Relaxed structures: R-3m SrNiF6(11-20) on P63cm YInO3(10-10)

3 cells of SrNiF6(11-20) on 1 of YInO3(10-10), with [0001] along [1-210]; the film is strained by +0.5% and −4.9% in the plane and +2.0% along its normal. The learned potential PET-MAD placed the film on the substrate, for up to three pairs of terminations. DFT then relaxed up to 6 Å on each side of the interface, with the rest of the substrate held and the rest of the film rigid, and the same atoms of each slab alone.

The interface (108 F, 24 In, 18 Ni, 72 O, 18 Sr and 24 Y atoms), relaxed in r2SCAN+rVV10:
264
Lattice="6.2753 0 0 0 12.2627 0 0 0 56" pbc="T T F"
O 6.052 2.427 6.804
O 1.762 4.937 6.784
O 0.228 8.56 6.801
O 4.513 11.066 6.783
O 2.142 0.913 6.945
O 4.137 7.045 6.944
In 1.819 2.919 6.951
In 4.459 9.051 6.95
Y 6.236 0.172 7.053
Y 0.041 6.306 7.055
O 5.317 5.012 8.503
O 0.959 11.144 8.503
In 5.152 2.899 8.609
Y 3.147 5.759 8.578
In 1.123 9.031 8.608
Y 3.128 11.89 8.58
O 3.095 3.286 8.651
O 3.182 9.418 8.651
O 5.113 0.788 8.849
O 1.164 6.92 8.85
O 2.005 0.805 10.297
O 4.271 6.937 10.296
O 6.238 3.218 10.429
O 0.038 9.351 10.429
In 2.071 2.882 10.468
Y 6.274 5.733 10.498
In 4.205 9.013 10.467
Y 0.001 11.864 10.498
O 2.175 4.975 10.617
O 4.102 11.105 10.617
Y 3.138 0.061 12.271
O 5.413 0.8 12.271
O 3.138 2.484 12.271
In 5.23 2.879 12.271
O 5.056 4.981 12.271
Y 3.138 6.193 12.271
O 0.862 6.931 12.271
O 3.138 8.615 12.271
In 1.046 9.011 12.271
O 1.22 11.112 12.271
O 2.179 4.981 13.932
O 4.097 11.112 13.932
In 2.092 2.879 14.082
O 0 3.226 14.082
Y 0 5.758 14.082
In 4.184 9.011 14.082
O 0 9.357 14.082
Y 0 11.889 14.082
O 2 0.8 14.241
O 4.275 6.931 14.241
O 5.138 0.8 15.735
O 1.138 6.931 15.735
In 5.229 2.879 15.894
O 3.138 3.226 15.894
Y 3.138 5.758 15.894
In 1.046 9.011 15.894
O 3.138 9.357 15.894
Y 3.138 11.889 15.894
O 5.316 4.981 16.044
O 0.959 11.112 16.044
Y 0 0.061 17.705
O 2.275 0.8 17.705
O 0 2.484 17.705
In 2.092 2.879 17.705
O 1.918 4.981 17.705
Y 0 6.193 17.705
O 4 6.931 17.705
O 0 8.615 17.705
In 4.183 9.011 17.705
O 4.357 11.112 17.705
O 5.316 4.981 19.366
O 0.959 11.112 19.366
In 5.229 2.879 19.517
O 3.138 3.226 19.517
Y 3.138 5.758 19.517
In 1.046 9.011 19.517
O 3.138 9.357 19.517
Y 3.138 11.889 19.517
O 5.138 0.8 19.676
O 1.138 6.931 19.676
O 2 0.8 21.169
O 4.275 6.931 21.169
In 2.092 2.879 21.328
O 0 3.226 21.328
Y 0 5.758 21.328
In 4.184 9.011 21.328
O 0 9.357 21.328
Y 0 11.889 21.328
O 2.179 4.981 21.479
O 4.097 11.112 21.479
Y 3.136 0.088 23.131
O 5.425 0.805 23.119
O 5.031 4.968 23.116
Y 3.109 6.201 23.112
O 0.835 6.955 23.091
O 3.13 8.622 23.11
O 3.1 2.476 23.196
In 5.219 2.876 23.164
In 1.047 9.033 23.161
O 1.225 11.137 23.151
O 2.152 4.954 24.75
O 4.127 11.139 24.748
Y 6.233 5.757 24.934
In 4.234 8.995 24.883
O 0.011 3.229 24.965
O 0.004 9.441 24.958
Y 0 11.919 25.013
In 2.09 2.852 25.089
O 4.235 6.921 25.057
O 1.994 0.756 25.199
O 1.228 7.093 26.213
O 4.891 0.957 26.263
O 3.125 9.551 26.474
Y 3.042 5.744 26.62
In 5.106 2.938 26.744
Y 3.156 11.795 26.704
O 5.15 5.004 26.771
In 1.148 9.028 26.755
O 3.015 3.381 26.92
O 0.932 11.07 27.075
F 0.676 3.15 28.315
F 3.268 7.318 28.335
F 4.883 11.395 28.364
F 1.295 5.728 28.495
F 4.857 1.935 28.775
F 2.776 10.103 28.836
F 0.772 8.242 28.972
F 2.83 0.234 29.242
F 4.974 4.28 29.518
Ni 1.972 6.908 29.622
Ni 5.987 2.857 29.823
Ni 3.872 11.071 29.82
Sr 0.724 11.173 29.906
Sr 2.846 2.945 29.981
F 0.776 1.445 30.053
F 3.088 5.59 30.129
Sr 5.012 7.108 30.147
F 4.982 9.67 30.108
F 2.755 8.038 30.743
F 4.912 12.099 30.831
F 0.782 3.827 30.855
F 0.844 6.468 30.956
F 4.97 2.463 31.231
F 2.826 10.742 31.217
F 0.719 9.665 32.145
F 2.834 1.48 32.156
F 4.984 5.58 32.185
F 0.719 0.083 32.271
F 2.832 4.165 32.266
F 4.856 8.276 32.284
F 0.748 2.316 33.344
F 2.846 6.405 33.323
F 4.921 10.502 33.363
Ni 1.772 0.874 33.458
Sr 4.906 0.909 33.48
Sr 0.739 4.978 33.506
Ni 3.877 4.963 33.457
F 0.71 7.623 33.5
Sr 2.794 9.105 33.493
Ni 5.947 9.058 33.456
F 4.916 3.543 33.576
F 2.816 11.721 33.577
F 0.713 0.211 34.7
F 2.787 1.646 34.698
F 2.805 4.298 34.7
F 4.879 5.733 34.698
F 4.897 8.386 34.7
F 0.696 9.821 34.698
F 4.899 2.246 35.806
F 0.698 3.683 35.801
F 0.715 6.334 35.806
F 2.789 7.77 35.801
F 2.807 10.421 35.806
F 4.881 11.858 35.801
F 2.807 0.299 37.041
Sr 2.797 2.973 37.047
Ni 5.936 2.968 37.046
F 4.899 4.387 37.041
Ni 1.752 7.056 37.046
Sr 4.889 7.061 37.047
F 0.715 8.475 37.041
Sr 0.705 11.149 37.047
Ni 3.844 11.144 37.046
F 0.7 1.551 37.051
F 2.792 5.639 37.051
F 4.883 9.726 37.051
F 4.897 2.254 38.291
F 0.696 3.689 38.289
F 0.713 6.342 38.291
F 2.787 7.777 38.289
F 2.805 10.429 38.291
F 4.879 11.865 38.289
F 0.715 0.202 39.397
F 2.789 1.639 39.392
F 2.807 4.29 39.397
F 4.881 5.726 39.392
F 4.899 8.377 39.397
F 0.698 9.814 39.392
Ni 1.752 0.925 40.638
Sr 4.889 0.93 40.638
F 0.715 2.343 40.632
F 4.883 3.595 40.643
Sr 0.705 5.017 40.638
Ni 3.844 5.012 40.638
F 2.807 6.431 40.632
F 0.7 7.683 40.643
Sr 2.797 9.105 40.638
Ni 5.936 9.1 40.638
F 4.899 10.518 40.632
F 2.792 11.77 40.643
F 0.713 0.211 41.882
F 2.787 1.646 41.88
F 2.805 4.298 41.882
F 4.879 5.733 41.88
F 4.897 8.386 41.882
F 0.696 9.821 41.88
F 4.899 2.246 42.988
F 0.698 3.683 42.983
F 0.715 6.334 42.988
F 2.789 7.77 42.983
F 2.807 10.421 42.988
F 4.881 11.858 42.983
F 2.814 0.319 44.218
F 0.689 1.539 44.245
Ni 5.934 2.972 44.223
F 4.906 4.406 44.218
F 2.781 5.626 44.245
Ni 1.751 7.06 44.223
F 0.722 8.494 44.218
F 4.873 9.714 44.245
Ni 3.842 11.148 44.223
Sr 2.795 2.973 44.255
Sr 4.886 7.061 44.255
Sr 0.703 11.148 44.255
F 4.894 2.281 45.474
F 0.696 3.682 45.469
F 0.711 6.368 45.474
F 2.788 7.769 45.469
F 2.803 10.456 45.474
F 4.879 11.857 45.469
F 2.79 1.578 46.644
F 4.882 5.666 46.644
F 0.698 9.753 46.644
F 0.718 0.223 46.66
F 2.81 4.31 46.66
F 4.902 8.398 46.66
Sr 4.89 0.924 47.742
Sr 0.707 5.012 47.742
Sr 2.799 9.099 47.742
Ni 1.754 0.915 47.943
F 0.765 2.387 47.936
Ni 3.845 5.003 47.943
F 2.857 6.475 47.936
Ni 5.937 9.09 47.943
F 4.949 10.562 47.936
F 4.84 3.535 47.973
F 0.657 7.622 47.973
F 2.748 11.71 47.973
F 2.858 1.57 49.147
F 4.95 5.657 49.147
F 0.766 9.745 49.147
F 0.642 0.288 49.155
F 2.734 4.375 49.155
F 4.826 8.463 49.155

The strained slab of R-3m SrNiF6(11-20) alone (108 F, 18 Ni and 18 Sr atoms), relaxed in r2SCAN+rVV10:
144
Lattice="6.2753 0 0 0 12.2627 0 0 0 34.56" pbc="T T F"
F 0.777 3.531 6.997
F 2.869 7.618 6.997
F 4.961 11.705 6.997
F 4.845 2.25 7.082
F 0.661 6.337 7.082
F 2.753 10.424 7.083
F 2.848 0.351 8.134
F 4.94 4.439 8.136
F 0.756 8.527 8.135
Ni 5.943 2.976 8.244
Ni 1.759 7.063 8.244
Ni 3.852 11.151 8.244
F 0.663 1.51 8.338
F 2.755 5.598 8.338
F 4.847 9.685 8.339
Sr 2.803 2.961 8.423
Sr 4.895 7.048 8.423
Sr 0.712 11.136 8.422
F 0.709 3.74 9.479
F 2.801 7.828 9.479
F 4.893 11.916 9.478
F 4.9 2.383 9.566
F 0.716 6.47 9.566
F 2.808 10.558 9.566
F 0.719 0.164 10.701
F 2.796 1.568 10.663
F 2.811 4.251 10.701
F 4.888 5.656 10.663
F 4.902 8.339 10.701
F 0.704 9.743 10.663
Ni 1.753 0.902 11.927
Sr 4.889 0.918 11.88
F 0.722 2.335 11.874
Sr 0.706 5.005 11.88
Ni 3.845 4.99 11.927
F 2.814 6.422 11.874
Sr 2.798 9.093 11.88
Ni 5.937 9.078 11.927
F 4.905 10.51 11.874
F 4.883 3.567 11.973
F 0.699 7.655 11.973
F 2.791 11.743 11.973
F 0.703 0.211 13.161
F 2.777 1.646 13.159
F 2.795 4.298 13.161
F 4.869 5.734 13.159
F 4.887 8.386 13.161
F 0.685 9.821 13.159
F 4.889 2.246 14.267
F 0.688 3.683 14.262
F 0.705 6.334 14.267
F 2.779 7.77 14.262
F 2.797 10.421 14.267
F 4.871 11.858 14.262
F 2.797 0.3 15.502
F 0.69 1.552 15.513
Sr 2.787 2.974 15.508
Ni 5.926 2.969 15.507
F 4.889 4.387 15.502
F 2.782 5.639 15.513
Ni 1.742 7.056 15.507
Sr 4.879 7.061 15.508
F 0.705 8.475 15.502
F 4.873 9.727 15.513
Sr 0.695 11.149 15.508
Ni 3.834 11.144 15.507
F 0.685 3.69 16.75
F 2.777 7.777 16.75
F 4.869 11.865 16.75
F 4.887 2.255 16.752
F 0.703 6.342 16.752
F 2.795 10.43 16.752
F 0.705 0.203 17.858
F 2.779 1.639 17.853
F 2.797 4.29 17.858
F 4.871 5.727 17.853
F 4.889 8.378 17.858
F 0.688 9.814 17.853
Ni 1.742 0.925 19.099
Sr 4.879 0.93 19.099
F 0.705 2.344 19.094
F 4.873 3.595 19.104
Sr 0.695 5.018 19.099
Ni 3.834 5.012 19.099
F 2.797 6.431 19.094
F 0.69 7.683 19.104
Sr 2.787 9.105 19.099
Ni 5.926 9.1 19.099
F 4.889 10.519 19.094
F 2.782 11.771 19.104
F 0.703 0.211 20.343
F 2.777 1.646 20.341
F 2.795 4.298 20.343
F 4.869 5.734 20.341
F 4.887 8.386 20.343
F 0.685 9.821 20.341
F 4.889 2.246 21.449
F 0.688 3.683 21.445
F 0.705 6.334 21.449
F 2.779 7.77 21.445
F 2.797 10.421 21.449
F 4.871 11.858 21.445
F 2.804 0.319 22.679
F 0.679 1.539 22.706
Sr 2.784 2.974 22.716
Ni 5.924 2.973 22.684
F 4.896 4.407 22.679
F 2.771 5.627 22.706
Ni 1.741 7.06 22.684
Sr 4.876 7.061 22.716
F 0.712 8.494 22.679
F 4.863 9.714 22.706
Sr 0.693 11.149 22.716
Ni 3.832 11.148 22.684
F 4.885 2.281 23.935
F 0.686 3.682 23.93
F 0.701 6.369 23.935
F 2.777 7.77 23.93
F 2.793 10.456 23.935
F 4.869 11.857 23.93
F 0.708 0.223 25.121
F 2.78 1.578 25.105
F 2.8 4.31 25.121
F 4.872 5.666 25.105
F 4.892 8.398 25.121
F 0.688 9.754 25.105
Sr 4.88 0.924 26.203
Sr 0.697 5.012 26.203
Sr 2.788 9.1 26.203
Ni 1.744 0.915 26.404
F 0.755 2.388 26.397
F 4.83 3.535 26.434
Ni 3.835 5.003 26.404
F 2.847 6.475 26.397
F 0.647 7.623 26.434
Ni 5.927 9.091 26.404
F 4.939 10.563 26.397
F 2.738 11.71 26.434
F 0.632 0.288 27.616
F 2.848 1.57 27.609
F 2.724 4.376 27.616
F 4.94 5.658 27.609
F 4.816 8.463 27.616
F 0.756 9.745 27.609

The interface (108 F, 24 In, 18 Ni, 72 O, 18 Sr and 24 Y atoms), relaxed in r2SCAN+rVV10:
264
Lattice="6.2753 0 0 0 12.2627 0 0 0 56" pbc="T T F"
O 1.78 0.902 6.668
O 6.059 3.372 6.723
O 4.501 7.035 6.666
O 0.222 9.507 6.722
In 1.829 2.915 6.877
O 2.108 4.929 6.893
In 4.45 9.046 6.876
O 4.168 11.06 6.891
Y 6.204 5.663 6.965
Y 0.073 11.796 6.965
Y 3.153 0.065 8.507
In 5.172 2.873 8.532
Y 3.123 6.197 8.507
In 1.104 9.005 8.53
O 5.403 0.773 8.552
O 3.108 2.478 8.579
O 0.874 6.904 8.55
O 3.17 8.61 8.576
O 5.02 5.004 8.656
O 1.257 11.135 8.656
O 2.168 4.977 10.224
O 4.108 11.108 10.225
In 2.075 2.879 10.395
O 6.245 3.198 10.36
Y 6.27 5.757 10.429
In 4.2 9.011 10.393
O 0.031 9.33 10.359
Y 0.006 11.888 10.429
O 2.009 0.809 10.557
O 4.267 6.94 10.556
O 5.138 0.8 12.038
O 1.138 6.931 12.038
In 5.229 2.879 12.196
O 3.138 3.226 12.196
Y 3.138 5.758 12.196
In 1.046 9.011 12.196
O 3.138 9.357 12.196
Y 3.138 11.889 12.196
O 5.316 4.981 12.347
O 0.959 11.112 12.347
Y 0 0.061 14.008
O 2.275 0.8 14.008
O 0 2.484 14.008
In 2.092 2.879 14.008
O 1.918 4.981 14.008
Y 0 6.193 14.008
O 4 6.931 14.008
O 0 8.615 14.008
In 4.183 9.011 14.008
O 4.357 11.112 14.008
O 5.316 4.981 15.669
O 0.959 11.112 15.669
In 5.229 2.879 15.82
O 3.138 3.226 15.82
Y 3.138 5.758 15.82
In 1.046 9.011 15.82
O 3.138 9.357 15.82
Y 3.138 11.889 15.82
O 5.138 0.8 15.979
O 1.138 6.931 15.979
O 2 0.8 17.472
O 4.275 6.931 17.472
In 2.092 2.879 17.631
O 0 3.226 17.631
Y 0 5.758 17.631
In 4.184 9.011 17.631
O 0 9.357 17.631
Y 0 11.889 17.631
O 2.179 4.981 17.782
O 4.097 11.112 17.782
Y 3.138 0.061 19.443
O 5.413 0.8 19.443
O 3.138 2.484 19.443
In 5.23 2.879 19.443
O 5.056 4.981 19.443
Y 3.138 6.193 19.443
O 0.862 6.931 19.443
O 3.138 8.615 19.443
In 1.046 9.011 19.443
O 1.22 11.112 19.443
O 2.179 4.981 21.103
O 4.097 11.112 21.103
In 2.092 2.879 21.254
O 0 3.226 21.254
Y 0 5.758 21.254
In 4.184 9.011 21.254
O 0 9.357 21.254
Y 0 11.889 21.254
O 2 0.8 21.413
O 4.275 6.931 21.413
O 5.129 0.817 22.892
O 1.15 6.938 22.903
Y 3.126 11.865 23.032
In 5.233 2.895 23.084
O 3.14 3.239 23.054
Y 3.147 5.758 23.055
In 1.039 9.015 23.077
O 3.148 9.312 23.091
O 5.323 4.995 23.227
O 0.942 11.107 23.188
O 2.266 0.776 24.776
O 1.919 4.998 24.839
O 4.339 11.111 24.829
Y 6.222 0.102 24.89
O 0.045 2.515 24.872
In 2.128 2.863 24.897
Y 0.037 6.197 24.917
O 6.24 8.583 24.866
O 4.024 6.898 24.951
In 4.166 9.007 24.96
O 0.971 11.023 26.282
O 3.311 3.473 26.454
Y 3.075 11.866 26.55
O 4.846 0.923 26.641
O 5.486 4.943 26.604
Y 3.158 5.689 26.624
In 1.115 9.022 26.622
In 5.278 2.904 26.716
O 3.147 9.512 26.719
O 1.309 7.001 26.767
F 1.577 1.342 27.199
F 0.402 9.832 28.583
F 2.27 4.773 28.657
F 4.414 6.045 28.69
F 6.208 0.157 28.759
F 0.088 2.669 28.774
F 4.451 8.609 28.821
Ni 1.296 1.237 28.977
F 2.503 12.072 28.983
F 2.701 2.264 29.286
F 4.466 10.835 29.812
F 4.507 3.91 29.892
Ni 3.398 5.322 29.983
F 2.378 6.782 30.018
Ni 5.544 9.398 29.954
Sr 0.263 5.392 30.107
F 0.294 7.948 30.083
Sr 2.434 9.364 30.216
Sr 4.619 1.169 30.284
F 0.924 1.193 30.735
F 0.33 10.304 31.085
F 2.358 4.519 31.19
F 4.447 6.017 31.243
F 4.543 8.827 31.317
F 4.362 2.556 32.331
F 0.256 3.911 32.275
F 2.417 10.783 32.298
F 4.602 12.115 32.33
F 0.289 6.616 32.368
F 2.406 8.055 32.362
F 2.426 0.646 33.495
F 0.252 1.807 33.527
F 0.305 8.793 33.547
Ni 5.496 3.257 33.57
F 4.478 4.701 33.583
F 2.379 5.92 33.602
Ni 1.339 7.352 33.596
Sr 4.48 7.357 33.638
F 4.472 10.012 33.639
Ni 3.454 11.455 33.58
Sr 2.355 3.317 33.697
Sr 0.317 11.403 33.703
F 4.48 2.56 34.833
F 0.278 3.995 34.831
F 0.296 6.648 34.833
F 2.37 8.083 34.831
F 2.388 10.735 34.833
F 4.462 12.17 34.831
F 0.298 0.508 35.939
F 2.372 1.944 35.935
F 2.39 4.596 35.939
F 4.464 6.032 35.935
F 4.481 8.683 35.939
F 0.28 10.12 35.935
Ni 1.335 1.23 37.18
Sr 4.471 1.235 37.18
F 0.298 2.649 37.175
F 4.466 3.901 37.185
Sr 0.288 5.323 37.18
Ni 3.427 5.318 37.18
F 2.389 6.737 37.175
F 0.282 7.988 37.185
Sr 2.379 9.41 37.18
Ni 5.518 9.405 37.18
F 4.481 10.824 37.175
F 2.374 12.076 37.185
F 0.296 0.516 38.424
F 2.37 1.951 38.422
F 2.388 4.604 38.424
F 4.462 6.039 38.422
F 4.48 8.691 38.424
F 0.278 10.126 38.422
F 4.481 2.552 39.531
F 0.28 3.988 39.526
F 0.298 6.639 39.531
F 2.372 8.076 39.526
F 2.39 10.727 39.531
F 4.464 12.163 39.526
F 2.389 0.605 40.766
F 0.282 1.857 40.776
Sr 2.379 3.279 40.772
Ni 5.518 3.274 40.771
F 4.481 4.693 40.766
F 2.374 5.945 40.776
Ni 1.335 7.362 40.771
Sr 4.471 7.367 40.772
F 0.298 8.78 40.766
F 4.466 10.032 40.776
Ni 3.427 11.449 40.771
Sr 0.288 11.454 40.772
F 4.48 2.56 42.016
F 0.278 3.995 42.014
F 0.296 6.648 42.016
F 2.37 8.083 42.014
F 2.388 10.735 42.016
F 4.462 12.17 42.014
F 0.298 0.508 43.122
F 2.372 1.944 43.117
F 2.39 4.596 43.122
F 4.464 6.032 43.117
F 4.481 8.683 43.122
F 0.28 10.12 43.117
Ni 1.333 1.234 44.357
Sr 4.469 1.235 44.388
F 0.305 2.668 44.352
F 4.455 3.888 44.379
Sr 0.285 5.323 44.388
Ni 3.425 5.322 44.357
F 2.397 6.756 44.352
F 0.272 7.976 44.379
Sr 2.377 9.41 44.388
Ni 5.517 9.409 44.357
F 4.489 10.843 44.352
F 2.363 12.063 44.379
F 0.294 0.543 45.608
F 2.37 1.944 45.602
F 2.385 4.63 45.608
F 4.462 6.031 45.602
F 4.477 8.718 45.608
F 0.278 10.119 45.602
F 4.485 2.572 46.794
F 0.281 3.928 46.778
F 0.301 6.66 46.794
F 2.373 8.015 46.778
F 2.393 10.747 46.794
F 4.465 12.103 46.778
Sr 2.381 3.274 47.875
Sr 4.473 7.361 47.875
Sr 0.289 11.449 47.875
F 2.44 0.649 48.07
F 0.239 1.797 48.106
Ni 5.52 3.264 48.077
F 4.531 4.737 48.07
F 2.331 5.884 48.106
Ni 1.336 7.352 48.077
F 0.348 8.824 48.07
F 4.423 9.972 48.106
Ni 3.428 11.44 48.077
F 4.408 2.637 49.288
F 0.349 3.919 49.281
F 0.225 6.725 49.288
F 2.441 8.007 49.281
F 2.317 10.812 49.288
F 4.532 12.094 49.281

The interface (108 F, 24 In, 18 Ni, 72 O, 18 Sr and 24 Y atoms), relaxed in r2SCAN+rVV10:
264
Lattice="6.2753 0 0 0 12.2627 0 0 0 56" pbc="T T F"
O 5.228 4.878 6.639
O 1.048 11.01 6.638
O 2.921 3.334 6.711
O 3.358 9.468 6.708
O 4.954 0.848 6.899
In 4.972 2.863 6.857
O 1.327 6.981 6.897
In 1.307 8.996 6.858
Y 3.131 5.629 6.953
Y 3.145 11.763 6.953
O 2.01 0.744 8.394
O 4.266 6.876 8.391
In 2.024 2.843 8.512
Y 6.27 5.746 8.5
In 4.252 8.974 8.509
Y 0.005 11.876 8.5
O 6.24 3.187 8.573
O 0.037 9.319 8.573
O 2.148 4.976 8.774
O 4.128 11.107 8.774
O 3.102 2.491 10.341
O 3.176 8.622 10.339
Y 3.141 0.08 10.406
O 5.41 0.811 10.376
In 5.206 2.884 10.385
O 5.061 4.984 10.354
Y 3.135 6.211 10.406
O 0.866 6.943 10.375
In 1.071 9.016 10.384
O 1.215 11.115 10.356
O 2.179 4.981 12.03
O 4.097 11.112 12.03
In 2.092 2.879 12.18
O 0 3.226 12.18
Y 0 5.758 12.18
In 4.184 9.011 12.18
O 0 9.357 12.18
Y 0 11.889 12.18
O 2 0.8 12.339
O 4.275 6.931 12.339
O 5.138 0.8 13.833
O 1.138 6.931 13.833
In 5.229 2.879 13.992
O 3.138 3.226 13.992
Y 3.138 5.758 13.992
In 1.046 9.011 13.992
O 3.138 9.357 13.992
Y 3.138 11.889 13.992
O 5.316 4.981 14.142
O 0.959 11.112 14.142
Y 0 0.061 15.803
O 2.275 0.8 15.803
O 0 2.484 15.803
In 2.092 2.879 15.803
O 1.918 4.981 15.803
Y 0 6.193 15.803
O 4 6.931 15.803
O 0 8.615 15.803
In 4.183 9.011 15.803
O 4.357 11.112 15.803
O 5.316 4.981 17.464
O 0.959 11.112 17.464
In 5.229 2.879 17.615
O 3.138 3.226 17.615
Y 3.138 5.758 17.615
In 1.046 9.011 17.615
O 3.138 9.357 17.615
Y 3.138 11.889 17.615
O 5.138 0.8 17.774
O 1.138 6.931 17.774
O 2 0.8 19.267
O 4.275 6.931 19.267
In 2.092 2.879 19.426
O 0 3.226 19.426
Y 0 5.758 19.426
In 4.184 9.011 19.426
O 0 9.357 19.426
Y 0 11.889 19.426
O 2.179 4.981 19.577
O 4.097 11.112 19.577
Y 3.138 0.061 21.238
O 5.413 0.8 21.238
O 3.138 2.484 21.238
In 5.23 2.879 21.238
O 5.056 4.981 21.238
Y 3.138 6.193 21.238
O 0.862 6.931 21.238
O 3.138 8.615 21.238
In 1.046 9.011 21.238
O 1.22 11.112 21.238
O 2.165 4.956 22.877
O 4.121 11.106 22.869
Y 6.257 5.722 23.014
In 4.217 9.004 23.047
Y 0.009 11.894 23.04
In 2.074 2.868 23.087
O 6.232 3.207 23.097
O 0.034 9.367 23.057
O 2.017 0.795 23.176
O 4.263 6.922 23.19
O 1.142 6.913 24.607
O 5.155 0.787 24.703
In 1.147 9.024 24.84
O 3.199 9.434 24.846
O 3.082 3.297 24.919
Y 3.088 5.743 24.908
Y 3.164 11.888 24.889
In 5.164 2.873 24.956
O 5.275 4.992 24.998
O 0.959 11.132 25.014
O 2.162 0.945 26.355
O 4.011 7.11 26.429
Y 6.207 6.305 26.467
O 0.133 8.525 26.528
Y 0.049 0.105 26.616
In 4.419 9.095 26.626
In 1.9 2.949 26.73
O 1.709 4.99 26.697
O 4.433 11.121 26.667
O 6.113 2.418 26.76
F 1.1 10.907 28.205
F 3.343 2.721 28.478
F 5.758 6.756 28.677
F 5.198 9.475 28.799
F 1.177 1.379 28.852
F 3.459 5.468 28.876
F 5.404 11.882 29.431
F 1.298 3.675 29.671
Ni 0.185 10.436 29.691
F 3.462 7.751 29.766
Ni 2.328 2.235 29.928
F 1.294 9.032 29.868
Ni 4.528 6.315 29.991
F 3.391 0.821 30.086
Sr 5.481 2.262 30.193
F 5.546 4.864 30.172
Sr 1.414 6.287 30.255
Sr 3.379 10.422 30.262
F 1.262 11.418 30.716
F 3.384 3.152 31.022
F 5.562 7.211 31.139
F 5.593 10.003 31.184
F 1.339 1.75 31.328
F 3.51 5.801 31.359
F 5.513 0.805 32.313
F 1.357 4.899 32.348
F 3.469 9.015 32.347
F 5.491 3.5 32.42
F 1.349 7.638 32.384
F 3.348 11.708 32.398
F 3.431 1.637 33.532
F 5.529 5.712 33.536
F 1.349 9.822 33.511
Ni 4.448 0.186 33.61
Ni 0.278 4.269 33.624
Ni 2.38 8.375 33.622
Sr 1.304 0.232 33.69
F 1.318 2.844 33.704
Sr 3.415 4.298 33.675
F 3.413 6.943 33.7
Sr 5.516 8.37 33.651
F 5.481 11.014 33.661
F 5.478 0.944 34.86
F 5.496 3.596 34.862
F 1.295 5.031 34.86
F 1.313 7.684 34.862
F 3.387 9.119 34.86
F 3.404 11.771 34.862
F 1.315 1.544 35.968
F 3.389 2.98 35.964
F 3.406 5.631 35.968
F 5.481 7.068 35.964
F 5.498 9.719 35.968
F 1.297 11.155 35.964
F 3.391 0.849 37.214
Ni 2.351 2.266 37.209
Sr 5.488 2.271 37.209
F 1.314 3.685 37.204
F 5.483 4.937 37.214
Sr 1.304 6.359 37.209
Ni 4.443 6.354 37.209
F 3.406 7.772 37.204
F 1.299 9.024 37.214
Ni 0.26 10.441 37.209
Sr 3.396 10.446 37.209
F 5.498 11.86 37.204
F 1.313 1.552 38.453
F 3.387 2.987 38.452
F 3.404 5.64 38.453
F 5.478 7.075 38.452
F 5.496 9.727 38.453
F 1.295 11.162 38.452
F 5.481 0.937 39.555
F 5.498 3.588 39.559
F 1.297 5.024 39.555
F 1.315 7.675 39.559
F 3.389 9.112 39.555
F 3.406 11.763 39.559
Sr 1.304 0.227 40.8
Ni 4.443 0.223 40.8
F 3.406 1.641 40.795
F 1.299 2.893 40.805
Ni 0.26 4.31 40.8
Sr 3.396 4.315 40.8
F 5.498 5.729 40.795
F 3.391 6.981 40.805
Ni 2.351 8.398 40.8
Sr 5.488 8.403 40.8
F 1.314 9.816 40.795
F 5.483 11.068 40.805
F 5.478 0.944 42.043
F 5.496 3.596 42.045
F 1.295 5.031 42.043
F 1.313 7.684 42.045
F 3.387 9.119 42.043
F 3.404 11.771 42.045
F 3.389 2.98 43.146
F 5.481 7.068 43.146
F 1.297 11.155 43.146
F 1.315 1.544 43.151
F 3.406 5.631 43.151
F 5.498 9.719 43.151
F 3.38 0.837 44.407
Ni 2.35 2.27 44.386
Sr 5.486 2.271 44.417
F 1.322 3.704 44.381
F 5.472 4.924 44.407
Sr 1.302 6.359 44.417
Ni 4.442 6.358 44.386
F 3.413 7.792 44.381
F 1.288 9.012 44.407
Ni 0.258 10.445 44.386
Sr 3.394 10.446 44.417
F 5.505 11.879 44.381
F 1.31 1.579 45.637
F 3.387 2.98 45.631
F 3.402 5.666 45.637
F 5.479 7.067 45.631
F 5.494 9.754 45.637
F 1.295 11.155 45.631
F 5.481 0.876 46.807
F 5.501 3.608 46.823
F 1.298 4.963 46.807
F 1.318 7.695 46.823
F 3.389 9.051 46.807
F 3.41 11.783 46.823
Sr 1.306 0.222 47.904
Sr 3.398 4.31 47.904
Sr 5.49 8.397 47.904
Ni 4.445 0.213 48.106
F 3.456 1.685 48.099
F 1.256 2.832 48.136
Ni 0.261 4.3 48.106
F 5.548 5.773 48.099
F 3.348 6.92 48.136
Ni 2.353 8.388 48.106
F 1.365 9.86 48.099
F 5.439 11.008 48.136
F 5.549 0.868 49.31
F 5.425 3.673 49.317
F 1.366 4.955 49.31
F 1.242 7.761 49.317
F 3.458 9.043 49.31
F 3.333 11.848 49.317
